Relaxed crystal structures

MnCdZn14Ge16As24P8 (P1), relaxed in r2SCAN:
{"group": "P1", "cell": {"a": 11.092, "b": 11.308, "c": 11.259, "alpha": 89.95, "beta": 89.71, "gamma": 89.96}, "sites": [["Mn", "1a", 0.3818, 0.2501, 0.3804], ["Cd", "1a", 0.3805, 0.2497, 0.8801], ["Zn", "1a", 0.3791, 0.7499, 0.3799], ["Zn", "1a", 0.3789, 0.7499, 0.8799], ["Zn", "1a", 0.1202, -0.0003, 0.3699], ["Zn", "1a", 0.1183, 0.9978, 0.8686], ["Zn", "1a", 0.1206, 0.4997, 0.3701], ["Zn", "1a", 0.1189, 0.5016, 0.8712], ["Zn", "1a", 0.8792, 0.0004, 0.1296], ["Zn", "1a", 0.8788, 0.0002, 0.6296], ["Zn", "1a", 0.8794, 0.4996, 0.13], ["Zn", "1a", 0.8794, 0.4995, 0.6301], ["Zn", "1a", 0.6229, 0.2494, 0.1224], ["Zn", "1a", 0.623, 0.251, 0.6186], ["Zn", "1a", 0.6217, 0.7502, 0.1201], ["Zn", "1a", 0.6216, 0.7497, 0.6204], ["Ge", "1a", 0.122, 0.2426, 0.1283], ["Ge", "1a", 0.1218, 0.2431, 0.626], ["Ge", "1a", 0.1234, 0.743, 0.1275], ["Ge", "1a", 0.1233, 0.743, 0.6272], ["Ge", "1a", 0.876, 0.243, 0.3726], ["Ge", "1a", 0.8759, 0.243, 0.8726], ["Ge", "1a", 0.8773, 0.7432, 0.3725], ["Ge", "1a", 0.877, 0.7432, 0.8724], ["Ge", "1a", 0.6252, 0.4951, 0.3779], ["Ge", "1a", 0.6256, 0.4957, 0.8782], ["Ge", "1a", 0.6245, 0.9916, 0.3771], ["Ge", "1a", 0.625, 0.9909, 0.8771], ["Ge", "1a", 0.377, 0.4971, 0.1243], ["Ge", "1a", 0.376, 0.4969, 0.622], ["Ge", "1a", 0.3757, 0.9891, 0.1231], ["Ge", "1a", 0.3766, 0.9891, 0.6211], ["As", "1a", -0.0004, 0.3687, -0.0002], ["As", "1a", -0.001, 0.369, 0.499], ["As", "1a", -0.0007, 0.8689, 0], ["As", "1a", -0.0002, 0.8697, 0.5], ["As", "1a", 0.5011, 0.1151, 0.2475], ["As", "1a", 0.5064, 0.112, 0.7425], ["As", "1a", 0.5007, 0.6217, 0.2516], ["As", "1a", 0.5, 0.6207, 0.751], ["As", "1a", 0.2431, 0.1124, 0.0053], ["As", "1a", 0.2489, 0.1178, 0.5015], ["As", "1a", 0.2498, 0.621, -0.0007], ["As", "1a", 0.2494, 0.6216, 0.4981], ["As", "1a", 0.7495, 0.1199, 0], ["As", "1a", 0.7501, 0.1201, 0.4995], ["As", "1a", 0.7519, 0.6212, 0.0004], ["As", "1a", 0.7517, 0.6209, 0.5006], ["As", "1a", 0.7504, 0.3704, 0.2506], ["As", "1a", 0.7496, 0.3704, 0.7503], ["As", "1a", 0.7512, 0.8697, 0.2494], ["As", "1a", 0.7512, 0.8693, 0.7497], ["As", "1a", 0.2493, 0.3714, 0.248], ["As", "1a", 0.2437, 0.3765, 0.7439], ["As", "1a", 0.2495, 0.8684, 0.2518], ["As", "1a", 0.2498, 0.8689, 0.7506], ["P", "1a", -0.0009, 0.1247, 0.2508], ["P", "1a", -0.0007, 0.1248, 0.7498], ["P", "1a", 0, 0.6241, 0.2499], ["P", "1a", -0.0006, 0.6247, 0.7499], ["P", "1a", 0.5072, 0.3822, 0.0078], ["P", "1a", 0.5023, 0.3792, 0.5027], ["P", "1a", 0.5, 0.8729, -0.0008], ["P", "1a", 0.5005, 0.8721, 0.4986]]}
